Relaxed crystal structures

TaNi5Zn2 (I4/mmm), relaxed in PBEsol:
{"group": "I4/mmm", "cell": {"a": 3.648, "c": 14.056}, "sites": [["Ta", "2a", 0, 0, 0], ["Ni", "2b", 0, 0, 0.5], ["Ni", "8g", 0, 0.5, 0.1258], ["Zn", "4e", 0, 0, 0.253]]}
